Relaxed structures from a DFT study of interstitial H in amorphous InGaZnO4 of low density (5.24 g/cm³)

They can include metastable forms and reference structures, such as a clean host or a free molecule. Learned potentials proposed many of the starting structures, and made any amorphous part.

A periodic cell (24 Ga, 1 H, 24 In, 96 O and 24 Zn atoms, charge -1), relaxed in r2SCAN:
169
Lattice="13.4327 0 0 0 13.4327 0 0 0 13.4327" pbc="T T T"
O 3.693 6.305 0.117
Ga 3.498 1.88 0.419
O 1.826 2.741 0.402
Zn 7.287 12.311 0.433
Zn 7.189 3.828 0.574
In 5.663 6.944 0.644
O 12.947 9.936 0.919
O 13.282 5.061 1.046
O 9.994 8.509 0.993
In 1.567 9.678 1.038
In 9.621 6.487 1.156
Ga 8.471 9.454 1.31
In 4.218 12.504 1.395
O 3.319 10.563 1.507
O 8.248 5.13 1.649
O 7.201 8.119 1.585
Ga 1.13 3.859 1.695
In 13.106 7.056 1.78
Zn 3 6.515 1.918
O 4.297 1.279 1.955
O 6.376 12.987 1.978
O 6.987 2.765 2.164
O 1.556 7.822 2.294
Ga 6.011 1.332 2.614
Zn 11.774 4.161 2.563
O 2.422 4.776 2.575
O 11.235 6.071 2.571
O 4.731 7.339 2.602
O 8.362 10.671 2.642
O 13.293 2.984 2.706
Ga 12.546 10.201 2.701
O 10.234 3.165 3.049
Ga 6.125 8.534 3.046
O 5.597 10.293 2.975
O 0.895 10.519 3.192
O 12.404 8.397 3.285
Ga 3.786 10.404 3.312
In 8.261 3.948 3.383
O 11.273 11.158 3.53
O 3.491 12.25 3.551
In 6.827 11.877 3.734
O 9.336 8.045 3.834
Ga 11.015 7.351 3.995
Zn 1.503 12.197 4.022
O 0.143 0.131 4.055
Zn 1.216 8.691 4.077
Ga 0.175 1.97 4.223
O 6.377 0.761 4.304
In 9.571 10.138 4.329
Zn 2.491 4.367 4.448
O 7.266 5.269 4.547
O 3.252 9.157 4.53
Ga 10.379 2.159 4.574
Zn 11.956 12.648 4.606
O 1.778 2.579 4.83
O 6.354 8.117 4.799
O 10.383 0.351 4.985
Zn 7.994 6.999 4.984
O 8.639 2.624 5.105
In 4.415 7.419 5.13
O 12.088 2.53 5.234
O 8.331 11.578 5.199
O 4.206 5.362 5.398
O 5.652 11.785 5.536
Zn 3.958 12.64 5.538
O 1.57 5.607 5.593
O 11.495 6.733 5.591
Ga 7.151 1.688 5.671
Zn 6.054 4.775 5.928
O 0.85 8.496 5.902
O 2.146 11.675 5.878
O 10.471 9.548 6.136
In 13.407 6.613 6.346
O 12.472 11.815 6.335
O 5.959 2.817 6.509
Zn 1.994 1.891 6.612
Ga 7.15 11.977 6.572
Ga 9.653 0.248 6.661
O 8.735 7.082 6.695
In 2.483 9.684 6.665
O 7.79 0.356 6.808
O 3.603 0.627 6.784
Zn 10.477 7.746 7.036
O 3.692 8.019 7.051
Ga 11.117 10.892 7.123
In 2.883 5.295 7.193
O 0.375 1.099 7.334
In 12.312 2.67 7.338
In 0.752 12.392 7.28
O 12.604 4.719 7.353
Ga 4.56 2.116 7.494
O 3.113 3.247 7.474
O 6.366 5.643 7.644
O 10.255 1.751 7.666
O 10.016 12.243 7.713
O 7.102 11.144 8.126
O 12.427 7.574 8.152
O 1.062 10.189 8.222
O 3.826 11.05 8.296
In 7.619 7.193 8.382
H 4.123 5.719 8.48
O 1.466 6.084 8.555
Zn 3.659 13.083 8.659
Zn 6.756 4.291 8.809
Ga 13.104 9.143 8.823
O 11.524 10.178 8.819
Zn 5.523 10.271 8.88
In 4.258 7.502 9.04
O 4.773 1.26 9.101
Ga 9.112 1.906 9.107
In 12.87 5.701 9.124
O 9.55 7.959 9.054
O 6.095 8.412 9.065
O 1.67 12.791 9.093
O 7.495 2.653 9.326
O 12.74 2.535 9.395
Zn 0.276 0.807 9.585
Zn 10.536 12.681 9.555
Zn 7.776 11.979 9.662
O 8.82 0.184 9.9
Ga 10.195 9.415 9.937
In 2.367 10.782 9.916
O 8.062 5.849 10.137
O 12.291 12.892 10.134
O 11.297 5.007 10.336
Zn 2 5.664 10.349
O 3.433 9.053 10.348
O 5.525 4.218 10.446
O 9.394 11.026 10.452
O 0.008 9.451 10.621
O 10.045 2.303 10.719
Ga 11.628 3.161 10.679
O 6.279 11.094 10.681
In 5.629 2.188 10.767
In 9.867 6.546 10.828
O 3.702 12.588 10.785
O 3.684 6.527 10.894
O 0.225 6.273 11.04
O 1.262 1.2 11.307
O 2.296 4.105 11.38
Zn 7.263 4.706 11.415
O 10.628 8.429 11.416
In 12.816 11.342 11.367
Ga 5.354 12.462 11.523
O 6.444 0.486 11.585
In 8.493 1.222 11.816
Zn 0.452 8.034 11.838
O 1.386 11.563 11.784
Ga 2.254 13.186 11.81
Ga 1.157 2.873 12.048
Ga 3.583 8.052 11.999
O 12.785 3.385 12.132
In 4.215 4.772 12.121
O 7.615 2.99 12.321
Zn 6.249 9.981 12.304
Ga 9.469 11.354 12.294
In 12.371 5.446 12.533
O 4.517 2.703 12.609
O 11.21 10.987 12.608
O 5.265 8.454 12.669
O 10.281 5.72 12.772
O 2.021 8.572 12.794
O 6.223 5.269 13.02
O 8.869 12.975 12.958
Zn 11.413 9.059 13.17
O 8.073 10.405 13.165
O 5.48 11.729 13.223
O 12.611 7.458 13.266
O 3.021 0.12 13.429

A periodic cell (24 Ga, 1 H, 24 In, 96 O and 24 Zn atoms, charge -1), relaxed in HSE06:
169
Lattice="13.4327 0 0 0 13.4327 0 0 0 13.4327" pbc="T T T"
O 2.996 0.112 0.033
O 3.688 6.298 0.071
Ga 3.499 1.872 0.424
O 1.833 2.741 0.413
Zn 7.302 12.301 0.462
Zn 7.207 3.825 0.593
In 5.653 6.956 0.599
O 12.972 9.951 0.904
O 13.281 5.057 1.036
O 9.972 8.476 0.988
In 1.576 9.659 1.035
In 9.648 6.456 1.135
Ga 8.463 9.431 1.315
In 4.219 12.504 1.403
O 3.3 10.579 1.514
O 7.18 8.12 1.569
Ga 1.12 3.854 1.694
O 8.295 5.109 1.657
In 13.102 7.042 1.767
O 4.317 1.267 1.944
Zn 3.005 6.503 1.885
O 6.377 12.971 2.004
O 6.981 2.763 2.186
O 1.543 7.808 2.267
O 4.724 7.334 2.511
Ga 6.018 1.322 2.628
Zn 11.76 4.144 2.56
O 2.4 4.786 2.57
O 11.244 6.064 2.569
O 8.364 10.661 2.634
O 13.287 2.981 2.701
Ga 12.554 10.201 2.679
O 10.227 3.146 3.05
Ga 6.081 8.507 3.017
O 5.583 10.275 2.983
O 0.893 10.512 3.193
O 12.401 8.393 3.251
Ga 3.776 10.4 3.312
In 8.265 3.935 3.388
O 11.283 11.152 3.514
O 3.488 12.241 3.558
In 6.821 11.844 3.734
O 9.348 8.061 3.841
O 0.145 0.134 4.045
Ga 11.018 7.357 3.98
Zn 1.207 8.679 4.048
Zn 1.503 12.196 4.013
Ga 0.169 1.97 4.22
O 6.373 0.763 4.314
In 9.582 10.146 4.314
Zn 2.464 4.394 4.443
O 3.239 9.14 4.514
Ga 10.382 2.152 4.576
O 7.296 5.254 4.556
Zn 11.959 12.642 4.602
O 1.771 2.592 4.805
O 6.319 8.092 4.765
O 10.395 0.352 5.001
Zn 7.983 7.005 4.972
O 8.646 2.615 5.103
O 12.085 2.534 5.234
In 4.41 7.465 5.218
O 8.325 11.56 5.181
O 4.2 5.418 5.424
O 5.666 11.783 5.536
Zn 3.969 12.632 5.545
O 1.547 5.589 5.631
O 11.486 6.751 5.585
Ga 7.16 1.686 5.668
Zn 6.056 4.784 5.927
O 0.828 8.464 5.871
O 2.137 11.668 5.889
O 10.488 9.578 6.114
O 12.498 11.815 6.34
In 13.38 6.596 6.351
O 5.966 2.813 6.499
Zn 2.01 1.904 6.583
In 2.389 9.678 6.639
Ga 7.168 11.977 6.562
Ga 9.666 0.266 6.675
O 8.688 7.166 6.69
O 7.805 0.351 6.795
O 3.608 0.635 6.77
Zn 10.448 7.777 7.007
O 3.677 8.12 7.079
Ga 11.135 10.901 7.12
In 2.872 5.274 7.207
O 0.377 1.122 7.281
In 12.316 2.673 7.338
In 0.759 12.444 7.264
O 12.58 4.718 7.371
Ga 4.569 2.117 7.474
O 3.129 3.248 7.461
O 6.409 5.631 7.645
O 10.254 1.768 7.673
O 10.053 12.261 7.712
O 7.13 11.16 8.12
O 12.466 7.571 8.161
O 1.071 10.172 8.256
O 3.861 11.118 8.349
H 4.151 5.784 8.417
In 7.612 7.194 8.393
O 1.468 6.027 8.573
Zn 3.665 13.116 8.673
Zn 6.775 4.297 8.834
O 11.506 10.155 8.804
Ga 13.098 9.147 8.851
Zn 5.55 10.293 8.869
In 4.235 7.545 9.044
O 6.083 8.416 9.042
O 4.775 1.288 9.09
Ga 9.125 1.909 9.125
In 12.875 5.709 9.127
O 9.554 7.94 9.053
O 1.659 12.814 9.075
O 7.512 2.655 9.346
O 12.723 2.497 9.39
Zn 0.258 0.784 9.638
Zn 10.54 12.661 9.568
Zn 7.787 11.982 9.67
O 8.838 0.189 9.912
Ga 10.187 9.401 9.937
In 2.399 10.817 9.897
O 8.063 5.849 10.155
O 12.285 12.865 10.184
O 11.308 5.005 10.325
O 3.392 9.052 10.346
Zn 2.005 5.651 10.371
O 5.538 4.207 10.466
O 9.4 11.016 10.464
O 10.055 2.302 10.732
Ga 11.636 3.159 10.674
O 13.351 9.435 10.656
O 6.283 11.114 10.69
In 5.62 2.185 10.759
In 9.871 6.53 10.818
O 3.705 12.63 10.816
O 3.692 6.527 10.872
O 0.226 6.265 11.046
O 1.255 1.188 11.345
O 2.308 4.088 11.39
Zn 7.272 4.691 11.439
O 10.571 8.414 11.423
In 12.816 11.329 11.412
Ga 5.362 12.479 11.53
O 6.451 0.502 11.566
O 1.39 11.559 11.748
In 8.497 1.224 11.819
Zn 0.452 8.03 11.847
Ga 2.252 13.179 11.841
Ga 3.575 8.042 11.986
Ga 1.165 2.867 12.061
O 12.798 3.392 12.118
In 4.223 4.761 12.114
Zn 6.25 9.998 12.312
Ga 9.467 11.352 12.305
O 7.656 2.987 12.351
In 12.383 5.441 12.528
O 4.505 2.689 12.601
O 5.258 8.462 12.64
O 11.199 10.974 12.626
O 10.305 5.71 12.757
O 2.024 8.567 12.795
O 6.223 5.261 13.038
O 8.865 12.976 12.953
Zn 11.388 9.038 13.163
O 8.075 10.405 13.179
O 5.485 11.755 13.231
O 12.601 7.452 13.269

A periodic cell (24 Ga, 24 In, 96 O and 24 Zn atoms), relaxed in r2SCAN:
168
Lattice="13.4327 0 0 0 13.4327 0 0 0 13.4327" pbc="T T T"
O 3.727 6.305 0.101
Ga 3.48 1.889 0.438
O 1.788 2.712 0.399
Zn 7.305 12.331 0.409
Zn 7.203 3.824 0.541
In 5.693 6.943 0.626
O 12.913 9.802 0.944
O 13.25 5.101 1.008
O 10 8.484 0.956
In 1.554 9.698 0.996
In 9.62 6.459 1.091
Ga 8.487 9.451 1.266
In 4.236 12.519 1.375
O 3.291 10.6 1.474
Ga 1.094 3.892 1.635
O 8.23 5.145 1.642
O 7.199 8.138 1.557
In 13.061 7.136 1.708
Zn 2.979 6.564 1.866
O 4.28 1.285 1.97
O 6.396 13.026 1.957
O 6.986 2.78 2.139
O 1.53 7.841 2.263
O 2.423 4.794 2.475
O 11.219 6.1 2.546
Ga 6.001 1.362 2.604
Zn 11.76 4.197 2.551
O 4.715 7.38 2.59
O 8.336 10.655 2.61
O 13.288 3.039 2.709
Ga 12.528 10.182 2.713
O 5.567 10.359 2.924
Ga 6.112 8.611 2.985
O 10.22 3.216 3.063
O 0.874 10.554 3.157
O 12.39 8.38 3.327
Ga 3.754 10.447 3.279
In 8.226 3.965 3.38
O 11.256 11.158 3.523
O 3.473 12.287 3.528
In 6.814 11.914 3.711
O 9.303 8.038 3.863
Ga 10.981 7.338 3.994
Zn 1.227 8.717 4.038
Zn 1.485 12.227 4.004
O 0.13 0.175 4.057
Ga 0.154 2.011 4.219
O 6.355 0.81 4.304
Zn 2.384 4.406 4.327
In 9.537 10.153 4.293
O 7.174 5.262 4.537
O 3.237 9.193 4.491
Ga 10.369 2.21 4.586
Zn 11.946 12.664 4.58
O 6.34 8.184 4.739
O 1.735 2.654 4.862
Zn 7.911 7.007 4.915
O 10.4 0.398 4.972
In 4.408 7.438 5.012
O 8.626 2.666 5.11
O 12.08 2.611 5.245
O 8.324 11.618 5.161
O 4.169 5.37 5.298
O 1.523 5.743 5.441
O 5.648 11.819 5.519
Zn 3.954 12.676 5.503
Ga 7.147 1.718 5.673
O 11.386 6.751 5.65
Zn 5.996 4.813 5.945
O 0.83 8.587 5.866
O 2.153 11.703 5.855
O 10.372 9.541 6.125
In 13.358 6.728 6.259
O 12.475 11.788 6.29
O 5.97 2.857 6.548
Ga 7.152 12 6.55
Ga 9.666 0.27 6.645
Zn 2.01 1.906 6.609
In 2.514 9.706 6.633
O 8.505 6.87 6.704
O 7.8 0.379 6.796
O 3.609 0.662 6.767
Zn 10.178 7.747 6.946
In 2.864 5.263 6.976
O 3.729 8.003 6.953
Ga 11.114 10.872 7.077
O 0.392 1.098 7.319
In 12.37 2.688 7.326
In 0.744 12.378 7.261
O 13.024 4.719 7.379
Ga 4.565 2.125 7.505
O 3.132 3.292 7.497
O 10.273 1.782 7.644
O 5.89 5.68 7.748
O 10.035 12.246 7.67
O 7.111 11.145 8.096
O 12.709 7.51 8.197
O 1.092 10.217 8.203
O 3.83 11.041 8.274
In 7.439 7.148 8.401
O 2.208 6.274 8.615
Zn 3.657 13.082 8.638
Zn 6.558 4.254 8.742
O 11.537 10.116 8.745
Ga 13.157 9.159 8.812
Zn 5.531 10.269 8.846
O 9.5 7.967 8.915
In 4.079 7.512 8.988
O 4.76 1.258 9.105
Ga 9.091 1.949 9.058
In 13.011 5.682 9.143
O 5.961 8.391 9.068
O 1.677 12.796 9.072
O 7.484 2.716 9.272
O 12.755 2.551 9.373
Zn 10.529 12.7 9.51
Zn 0.283 0.801 9.562
Zn 7.773 11.993 9.636
O 8.818 0.213 9.848
Ga 10.168 9.402 9.839
In 2.376 10.8 9.909
O 8.034 5.848 10.073
O 12.29 12.886 10.085
O 11.353 5.038 10.275
O 5.49 4.173 10.447
Zn 2.152 5.558 10.375
O 3.334 9.024 10.354
O 9.411 11.031 10.394
Ga 11.623 3.171 10.642
O 13.425 9.455 10.617
O 10.027 2.347 10.675
In 9.854 6.525 10.74
O 6.284 11.082 10.653
In 5.611 2.158 10.797
O 3.697 12.571 10.777
O 3.825 6.502 10.885
O 0.366 6.225 10.987
O 1.242 1.173 11.295
Zn 7.269 4.665 11.342
O 10.566 8.409 11.323
In 12.813 11.353 11.336
O 2.35 4.031 11.412
O 6.462 0.457 11.55
Ga 5.356 12.44 11.506
In 8.51 1.215 11.777
Zn 0.515 8.028 11.782
O 1.377 11.556 11.794
Ga 2.253 13.176 11.811
Ga 1.147 2.838 12.043
Ga 3.614 8.028 11.987
O 12.785 3.391 12.092
In 4.27 4.753 12.16
Ga 9.481 11.342 12.243
O 7.608 2.972 12.283
Zn 6.27 9.979 12.286
In 12.38 5.444 12.477
O 11.217 10.955 12.575
O 4.557 2.696 12.665
O 10.276 5.707 12.698
O 5.271 8.474 12.681
O 2.043 8.515 12.811
O 8.89 12.966 12.911
O 6.274 5.282 12.981
O 12.608 7.445 13.149
Zn 11.384 9.023 13.079
O 8.094 10.401 13.125
O 5.503 11.733 13.213
O 3.035 0.131 13.412

A periodic cell (24 Ga, 1 H, 24 In, 96 O and 24 Zn atoms, charge +1), relaxed in r2SCAN:
169
Lattice="13.4327 0 0 0 13.4327 0 0 0 13.4327" pbc="T T T"
O 1.803 2.733 0.437
Ga 3.518 1.968 0.504
Zn 7.306 12.396 0.498
Zn 7.129 3.774 0.562
In 5.682 6.92 0.581
In 1.522 10.03 0.776
O 9.933 8.329 0.877
O 13.42 5.261 0.989
In 9.679 6.291 1.032
O 12.883 9.677 1.007
Ga 8.455 9.327 1.266
In 4.285 12.593 1.431
O 3.311 10.697 1.474
Ga 1.142 3.979 1.642
In 13.101 7.336 1.635
O 7.159 8.059 1.619
O 8.219 5.089 1.653
Zn 2.926 6.639 1.762
O 4.29 1.336 2.036
O 7.01 2.731 2.188
O 1.574 7.965 2.183
O 6.468 13.059 2.157
O 2.546 4.819 2.424
O 11.259 6.111 2.519
O 4.683 7.247 2.539
O 8.464 10.576 2.587
Zn 11.794 4.256 2.719
Ga 5.965 1.395 2.76
O 13.342 3.169 2.77
Ga 12.586 10.222 2.751
O 5.595 10.256 2.875
Ga 5.988 8.474 3.005
O 0.916 10.723 3.063
O 10.232 3.295 3.202
Ga 3.796 10.507 3.255
In 8.203 3.945 3.414
O 12.369 8.411 3.379
O 3.566 12.358 3.539
O 11.328 11.226 3.551
In 6.937 11.653 3.667
O 9.307 8.014 3.928
Zn 1.389 8.87 3.88
Ga 10.989 7.303 3.97
O 0.188 0.307 4.106
Zn 1.541 12.323 4.055
Ga 0.184 2.143 4.293
Zn 2.515 4.554 4.277
In 9.675 10.14 4.281
O 3.329 9.233 4.461
O 5.881 1.144 4.564
Zn 12.011 12.751 4.605
Ga 10.358 2.236 4.686
O 7.226 5.202 4.705
Zn 7.85 7.018 4.798
O 6.229 8.066 4.773
O 10.418 0.423 5.022
O 1.709 2.879 5.023
O 8.558 2.626 5.139
In 4.261 7.374 5.138
O 8.41 11.538 5.18
Zn 4.363 13.149 5.204
O 12.08 2.665 5.324
O 1.423 5.936 5.311
O 5.755 11.84 5.419
O 4.009 5.314 5.453
O 11.425 6.742 5.658
O 0.878 8.927 5.689
Ga 7.063 1.786 5.814
O 2.143 11.825 5.86
Zn 5.838 4.827 5.987
In 13.41 7.163 6.077
O 10.437 9.519 6.134
O 12.415 11.846 6.326
Ga 7.203 11.975 6.536
Zn 2.064 1.765 6.575
H 8.68 5.738 6.564
In 2.624 9.899 6.562
Ga 9.666 0.275 6.687
O 8.6 6.695 6.673
O 7.791 0.365 6.77
O 3.72 0.663 6.756
O 5.974 2.93 6.84
In 2.167 4.884 6.962
Zn 10.298 7.768 6.973
O 3.698 8.16 6.977
Ga 11.086 10.895 7.099
O 0.449 1.016 7.298
In 0.723 12.332 7.284
In 12.462 2.579 7.39
O 0.014 4.493 7.48
O 10.279 1.786 7.669
Ga 4.51 2.125 7.67
O 3.014 3.175 7.663
O 9.992 12.239 7.721
O 6.065 5.692 7.77
O 12.737 7.599 8.115
O 1.099 10.216 8.133
O 7.085 11.183 8.114
O 3.863 11.053 8.258
In 7.451 7.112 8.537
O 2.123 6.207 8.561
Zn 3.637 13.018 8.556
Zn 6.539 4.114 8.671
O 9.405 8.04 8.758
Ga 13.158 9.247 8.846
O 11.501 10.109 8.766
In 4.023 7.437 8.902
Zn 5.547 10.231 8.862
In 13.138 5.766 9.04
O 5.922 8.352 9.027
Ga 9.156 1.935 9.13
O 1.668 12.706 9.146
O 4.667 1.163 9.227
O 12.73 2.344 9.425
O 7.536 2.671 9.353
Zn 10.529 12.612 9.576
Zn 0.295 0.673 9.692
Zn 7.706 12.024 9.687
Ga 10.091 9.383 9.804
In 2.407 10.71 9.83
O 8.85 0.19 9.909
O 11.446 4.993 10.072
O 8.128 5.845 10.145
O 12.279 12.785 10.203
Zn 2.169 5.483 10.336
O 3.299 8.934 10.297
O 5.502 4.11 10.406
O 9.341 10.982 10.425
Ga 11.673 3.167 10.639
O 0.186 9.627 10.612
O 10.052 2.373 10.744
O 6.217 11.07 10.681
In 9.986 6.39 10.768
O 3.832 6.453 10.804
In 5.6 2.115 10.877
O 0.416 6.278 10.94
O 3.508 12.255 11.018
O 10.62 8.318 11.189
Zn 7.282 4.592 11.304
O 1.221 1.051 11.428
O 2.371 3.959 11.385
O 6.413 0.375 11.553
In 12.799 11.366 11.565
Ga 5.254 12.384 11.577
Zn 0.575 8.075 11.744
In 8.504 1.187 11.802
Ga 3.608 7.973 11.965
Ga 1.187 2.768 12.067
O 12.852 3.401 12.071
In 4.283 4.755 12.11
Ga 2.168 13.047 12.066
O 7.565 2.916 12.307
Zn 6.265 9.979 12.333
Ga 9.408 11.292 12.28
In 12.565 5.445 12.49
O 5.277 8.45 12.635
O 11.124 10.844 12.628
O 1.116 11.624 12.609
O 4.618 2.757 12.743
O 10.434 5.56 12.671
O 2.073 8.607 12.784
O 6.284 5.254 12.957
O 12.615 7.478 13.048
Zn 11.302 8.933 13.035
O 8.873 12.938 12.95
O 8.062 10.331 13.162
O 5.56 11.765 13.313
O 3.19 0.212 13.43
O 3.693 6.351 13.42

A periodic cell (24 Ga, 1 H, 24 In, 96 O and 24 Zn atoms, charge +1), relaxed in HSE06:
169
Lattice="13.4327 0 0 0 13.4327 0 0 0 13.4327" pbc="T T T"
O 3.163 0.207 0.048
O 1.826 2.754 0.449
Ga 3.528 1.965 0.508
In 5.679 6.918 0.549
Zn 7.316 12.379 0.517
Zn 7.17 3.774 0.559
In 1.546 10.027 0.784
O 9.902 8.295 0.85
O 0.022 5.281 0.985
In 9.706 6.269 1.044
O 12.919 9.689 0.987
Ga 8.446 9.308 1.26
In 4.291 12.594 1.442
O 3.316 10.707 1.495
In 13.118 7.351 1.621
O 7.149 8.054 1.606
Ga 1.147 3.984 1.66
O 8.259 5.069 1.653
Zn 2.934 6.625 1.75
O 4.335 1.334 2.018
O 7.048 2.712 2.18
O 1.577 7.955 2.186
O 6.482 13.039 2.177
O 2.534 4.828 2.449
O 11.271 6.105 2.525
O 4.696 7.239 2.457
O 8.473 10.563 2.571
Zn 11.782 4.245 2.736
Ga 12.598 10.231 2.72
Ga 6.001 1.386 2.752
O 13.333 3.167 2.758
O 5.596 10.238 2.893
Ga 5.964 8.45 2.981
O 0.922 10.723 3.065
O 10.23 3.277 3.21
O 12.366 8.42 3.338
Ga 3.806 10.513 3.273
In 8.213 3.929 3.409
O 11.339 11.227 3.521
O 3.575 12.363 3.544
In 6.95 11.618 3.662
O 9.326 8.02 3.931
Zn 1.393 8.882 3.871
Ga 11.007 7.313 3.96
Zn 1.541 12.333 4.05
O 0.18 0.312 4.074
Ga 0.179 2.143 4.283
Zn 2.515 4.588 4.307
In 9.696 10.147 4.252
O 3.334 9.231 4.468
O 5.9 1.177 4.556
Zn 12.009 12.752 4.594
Ga 10.366 2.239 4.702
O 7.235 5.19 4.671
O 6.215 8.043 4.747
Zn 7.852 7.009 4.779
O 10.424 0.431 5.038
O 1.715 2.877 4.975
O 8.573 2.638 5.154
In 4.277 7.423 5.221
O 8.414 11.509 5.163
Zn 4.42 13.193 5.168
O 12.085 2.673 5.333
O 1.375 5.904 5.378
O 5.784 11.861 5.401
O 4.011 5.378 5.464
O 11.436 6.776 5.653
O 0.876 8.918 5.683
Ga 7.084 1.793 5.816
O 2.107 11.819 5.867
Zn 5.845 4.834 5.962
In 13.403 7.182 6.104
O 10.457 9.547 6.098
O 12.415 11.857 6.332
Zn 2.078 1.779 6.525
Ga 7.227 11.978 6.518
H 8.675 5.734 6.55
In 2.569 9.915 6.564
Ga 9.684 0.286 6.704
O 3.732 0.676 6.725
O 8.587 6.686 6.654
O 7.811 0.362 6.75
O 5.983 2.926 6.834
Zn 10.237 7.804 6.921
In 2.139 4.89 7.01
O 3.668 8.219 7.015
Ga 11.09 10.899 7.095
O 0.453 1.029 7.215
In 0.71 12.367 7.279
In 12.479 2.563 7.4
Ga 4.509 2.135 7.644
O 3.022 3.184 7.618
O 0.019 4.46 7.563
O 10.286 1.793 7.681
O 6.132 5.672 7.742
O 10.013 12.248 7.729
O 12.78 7.602 8.139
O 7.086 11.21 8.103
O 1.09 10.231 8.167
O 3.868 11.08 8.264
In 7.438 7.111 8.54
Zn 3.628 13.044 8.512
O 2.135 6.218 8.58
Zn 6.561 4.097 8.654
O 9.325 8.114 8.685
O 11.48 10.087 8.752
Zn 5.563 10.238 8.837
In 3.972 7.492 8.935
Ga 13.148 9.261 8.877
O 5.891 8.343 8.993
In 13.104 5.776 9.062
O 1.659 12.729 9.13
O 4.654 1.185 9.204
Ga 9.179 1.936 9.15
O 12.705 2.277 9.43
O 7.564 2.675 9.361
Zn 10.534 12.586 9.595
Zn 7.707 12.027 9.687
Zn 0.272 0.632 9.779
Ga 10.057 9.368 9.78
In 2.434 10.751 9.812
O 8.864 0.191 9.919
O 11.433 4.968 10.072
O 8.128 5.865 10.162
O 3.25 8.957 10.323
O 12.27 12.743 10.277
O 5.506 4.101 10.398
Zn 2.161 5.505 10.361
O 9.336 10.969 10.437
Ga 11.687 3.145 10.645
O 0.116 9.613 10.65
O 6.205 11.077 10.679
O 10.064 2.363 10.766
In 9.98 6.327 10.811
O 3.829 6.47 10.804
In 5.576 2.112 10.858
O 0.397 6.266 10.95
O 10.569 8.269 11.144
O 3.49 12.259 11.053
Zn 7.266 4.579 11.297
O 2.377 3.958 11.375
O 6.4 0.382 11.511
O 1.228 1.048 11.475
In 12.787 11.335 11.639
Ga 5.249 12.39 11.573
In 8.492 1.183 11.797
Zn 0.565 8.074 11.759
Ga 3.597 7.967 11.983
Ga 1.209 2.773 12.084
O 12.874 3.404 12.061
In 4.285 4.748 12.096
Ga 2.159 13.039 12.114
O 7.58 2.908 12.309
Zn 6.254 9.989 12.333
Ga 9.394 11.287 12.285
In 12.585 5.431 12.514
O 5.27 8.452 12.623
O 11.094 10.802 12.645
O 1.106 11.622 12.645
O 4.591 2.741 12.708
O 10.465 5.535 12.695
O 2.066 8.593 12.804
O 8.86 12.937 12.938
O 6.277 5.242 12.96
Zn 11.251 8.882 12.988
O 12.594 7.468 13.054
O 8.049 10.332 13.17
O 5.557 11.793 13.312
O 3.691 6.337 13.393
